Relaxed surfaces of AlF3 (Fd-3m)

Miller indices refer to the conventional cell with roughly a = 9.6 Å. A slab's termination, or an adsorbate's site, needn't be the most stable one. Unless it was free, the lattice is the bulk crystal's, which may come from another functional.

A (100) slab (12 Al and 36 F atoms), relaxed in r2SCAN with the first 21 atoms held:
48
Lattice="6.8116 0 0 0 6.8116 0 0 0 27.7625" pbc="T T F"
F 1.703 0 11.17
F 0.429 2.132 11.776
F 2.977 2.132 11.776
F 0.429 4.679 11.776
F 2.977 4.679 11.776
F 5.109 3.406 12.383
Al 0 3.406 12.981
Al 3.406 3.406 12.981
F 1.703 3.406 13.578
F 3.835 2.132 14.185
F 6.382 2.132 14.185
F 3.835 4.679 14.185
F 6.382 4.679 14.185
F 5.109 0 14.792
Al 5.109 1.703 15.389
Al 5.109 5.109 15.389
F 5.109 3.406 15.986
F 3.835 1.274 16.593
F 6.382 1.274 16.593
F 3.835 5.538 16.593
F 6.382 5.538 16.593
F 3.981 1.261 6.992
F 6.237 1.261 6.992
F 3.981 5.55 6.992
F 6.237 5.55 6.992
F 1.703 0 7.547
Al 3.477 0 8.127
Al 6.74 0 8.127
F 5.109 0 8.909
F 0.428 1.271 9.362
F 2.978 1.271 9.362
F 0.428 5.541 9.362
F 2.978 5.541 9.362
F 1.703 3.406 9.99
Al 1.703 1.692 10.512
Al 1.703 5.12 10.512
F 1.703 0 17.304
Al 3.439 0 17.755
Al 6.778 0 17.755
F 5.109 0 18.4
F 0.346 1.273 19.038
F 3.059 1.273 19.038
F 0.346 5.538 19.038
F 3.059 5.538 19.038
F 1.703 3.406 19.155
Al 1.703 1.794 20.031
Al 1.703 5.017 20.031
F 1.703 0 20.774

A (111) slab (16 Al and 48 F atoms), relaxed in r2SCAN with the first 20 atoms held:
64
Lattice="6.8116 0 0 0 11.798 0 0 0 25.0432" pbc="T T F"
Al 0 0 10.786
Al 3.406 0 10.786
Al 1.703 2.949 10.786
Al 0 5.899 10.786
Al 3.406 5.899 10.786
Al 5.109 8.848 10.786
F 0.429 1.719 11.131
F 2.977 1.719 11.131
F 5.109 5.411 11.131
F 3.835 7.618 11.131
F 6.382 7.618 11.131
F 1.703 11.31 11.131
F 1.703 3.445 12.522
F 0.429 5.651 12.522
F 2.977 5.651 12.522
F 5.109 9.344 12.522
F 3.835 11.55 12.522
F 6.382 11.55 12.522
Al 1.703 4.916 13.567
Al 5.109 10.815 13.567
F 5.107 6.855 6.537
F 1.687 1.78 6.712
F 1.706 10.983 7.259
Al 1.701 0.705 7.96
Al 5.109 6.887 8.145
F 3.807 6.14 8.995
F 6.41 6.14 8.995
F 5.109 8.38 8.994
F 0.34 0.291 9.063
F 3.065 0.292 9.063
F 1.704 2.403 9.114
F 0.427 4.212 10.443
F 2.98 4.213 10.445
F 1.704 6.412 10.428
F 3.832 10.052 10.44
F 6.386 10.053 10.442
F 5.109 0.467 10.487
F 0.287 4.277 14.507
F 1.682 6.468 14.525
F 3.731 9.958 14.501
F 4.94 0.413 14.688
F 6.276 10.03 14.664
F 2.824 4.224 14.765
F 6.202 2.263 15.865
F 0.261 8.041 15.948
F 1.609 10.293 15.95
F 3.635 2.209 16.062
Al 6.634 3.929 16.153
F 4.965 4.418 16.223
Al 1.508 6.859 16.219
Al 3.293 9.869 16.182
Al 4.965 1.001 16.482
F 2.714 8.173 16.459
Al 6.693 9.814 16.468
Al 3.206 3.875 16.614
F 1.393 3.462 16.749
F 0.252 5.654 16.667
F 4.898 9.318 16.698
F 6.257 11.521 16.676
F 2.718 5.726 16.756
F 3.663 11.475 16.76
F 5.126 1.537 18.047
F 0.409 9.408 18.007
F 3.475 3.809 18.24

A (110) slab (24 Al and 72 F atoms), relaxed in r2SCAN:
96
Lattice="9.633 0 0 0 13.6231 0 0 0 24.1373" pbc="T T F"
F 6.914 1.226 5.767
F 6.914 8.037 5.767
Al 7.77 1.428 7.129
Al 7.77 8.24 7.129
F 8.708 2.836 7.316
F 8.708 9.648 7.316
F 8.975 0.22 7.395
F 1.505 3.549 7.43
F 8.975 7.032 7.395
F 1.505 10.361 7.43
F 6.787 1.555 8.551
Al 0.379 3.287 8.631
F 6.787 8.366 8.551
Al 0.379 10.098 8.631
F 9.328 4.992 8.681
F 2.087 5.935 8.676
F 9.328 11.803 8.681
F 2.087 12.747 8.676
F 0.86 1.507 8.842
F 0.86 8.319 8.842
Al 0.334 6.628 8.979
Al 0.334 13.44 8.979
F 8.441 0.315 9.85
F 8.611 2.846 9.812
F 8.441 7.127 9.85
F 8.611 9.658 9.812
F 1.42 3.806 10.007
F 1.42 10.617 10.007
Al 7.366 1.661 10.35
Al 2.449 5.242 10.333
Al 7.366 8.473 10.35
Al 2.449 12.053 10.333
F 3.81 3.949 10.612
F 0.971 6.359 10.597
F 3.81 10.761 10.612
F 0.971 13.17 10.597
F 6.159 2.947 10.717
F 3.733 6.455 10.727
F 6.159 9.758 10.717
F 3.733 13.267 10.727
F 6.133 0.438 10.828
F 6.133 7.249 10.828
F 4.308 1.698 12.04
F 7.991 1.698 12.04
Al 4.901 3.41 11.976
F 2.202 5.104 12.04
F 5.517 5.104 12.04
F 4.308 8.51 12.04
F 7.991 8.51 12.04
Al 4.901 10.221 11.976
F 2.202 11.915 12.04
F 5.517 11.915 12.04
Al 4.901 6.798 12.104
Al 4.901 13.61 12.104
F 6.133 2.959 13.252
F 6.133 9.77 13.252
F 6.159 0.45 13.363
F 3.733 3.753 13.353
F 6.159 7.261 13.363
F 3.733 10.564 13.353
F 0.971 3.849 13.483
F 3.81 6.259 13.468
F 0.971 10.661 13.483
F 3.81 13.07 13.468
Al 7.366 1.735 13.73
Al 2.449 4.966 13.747
Al 7.366 8.547 13.73
Al 2.449 11.778 13.747
F 1.42 6.402 14.072
F 1.42 13.214 14.072
F 8.441 3.081 14.23
F 8.441 9.892 14.23
F 8.611 0.55 14.268
F 8.611 7.361 14.268
Al 0.334 3.58 15.1
Al 0.334 10.391 15.1
F 0.86 1.889 15.238
F 0.86 8.701 15.238
Al 0.379 0.11 15.449
F 2.087 4.273 15.404
F 9.328 5.216 15.399
Al 0.379 6.921 15.449
F 2.087 11.084 15.404
F 9.328 12.028 15.399
F 6.787 1.841 15.529
F 6.787 8.653 15.529
F 8.975 3.176 16.685
F 1.505 6.659 16.65
F 8.975 9.988 16.685
F 1.505 13.47 16.65
F 8.708 0.56 16.764
F 8.708 7.371 16.764
Al 7.77 1.968 16.951
Al 7.77 8.78 16.951
F 6.914 2.171 18.313
F 6.914 8.982 18.313
